Relaxed surfaces of YGePbSn (Cmcm)

Miller indices refer to the conventional cell with roughly a = 4.0 Å, b = 23.7 Å, c = 4.0 Å. A slab's termination, or an adsorbate's site, needn't be the most stable one. Unless it was free, the lattice is the bulk crystal's, which may come from another functional.

A (010) slab (2 Ge, 2 Pb, 2 Sn and 2 Y atoms), relaxed in r2SCAN:
8
Lattice="4.0403 0 0 0 4.1052 0 0 0 25.7362" pbc="T T F"
Pb 3.03 0 7.829
Sn 1.01 2.053 9.187
Y 3.03 0 11.28
Ge 1.01 2.053 11.966
Ge 3.03 2.053 13.77
Y 1.01 0 14.456
Sn 3.03 2.053 16.55
Pb 1.01 0 17.907

A (010) slab with O added as an adsorbate (4 Ge, 1 O, 4 Pb, 4 Sn and 4 Y atoms), relaxed in r2SCAN with the first 12 atoms held:
17
Lattice="4.0403 4.1052 0 -4.0403 4.1052 0 0 0 25.7362" pbc="T T F"
Pb -1.01 4.105 6.579
Pb 3.03 4.105 6.579
Sn 1.01 2.053 7.937
Sn 1.01 6.158 7.937
Y -1.01 4.105 10.03
Y 3.03 4.105 10.03
Ge 1.01 2.053 10.716
Ge 1.01 6.158 10.716
Ge -1.01 2.053 12.52
Ge -1.01 6.158 12.52
Y -3.03 4.105 13.206
Y 1.01 4.105 13.206
Sn -0.872 2.053 15.231
Sn -0.839 6.158 15.402
Pb 1.138 3.934 16.949
Pb -2.903 4.276 16.949
O -0.195 2.053 17.223

A (010) slab with O added as an adsorbate (4 Ge, 1 O, 4 Pb, 4 Sn and 4 Y atoms), relaxed in r2SCAN with the first 12 atoms held:
17
Lattice="4.0403 4.1052 0 -4.0403 4.1052 0 0 0 25.7362" pbc="T T F"
Pb -1.01 4.105 6.579
Pb 3.03 4.105 6.579
Sn 1.01 2.053 7.937
Sn 1.01 6.158 7.937
Y -1.01 4.105 10.03
Y 3.03 4.105 10.03
Ge 1.01 2.053 10.716
Ge 1.01 6.158 10.716
Ge -1.01 2.053 12.52
Ge -1.01 6.158 12.52
Y -3.03 4.105 13.206
Y 1.01 4.105 13.206
Sn -1.01 6.158 15.21
Sn -1.01 2.053 15.447
Pb -3.03 4.105 16.918
Pb 1.01 4.105 16.918
O -1.01 6.158 17.225

A (010) slab (4 Ge, 4 Pb, 4 Sn and 4 Y atoms), relaxed in r2SCAN with the first 12 atoms held:
16
Lattice="4.0403 4.1052 0 -4.0403 4.1052 0 0 0 25.7362" pbc="T T F"
Pb -1.01 4.105 6.579
Pb 3.03 4.105 6.579
Sn 1.01 2.053 7.937
Sn 1.01 6.158 7.937
Y -1.01 4.105 10.03
Y 3.03 4.105 10.03
Ge 1.01 2.053 10.716
Ge 1.01 6.158 10.716
Ge -1.01 2.053 12.52
Ge -1.01 6.158 12.52
Y -3.03 4.105 13.206
Y 1.01 4.105 13.206
Sn -0.971 2.053 15.291
Sn -0.986 6.158 15.289
Pb -2.984 4.102 16.636
Pb 1.056 4.109 16.636
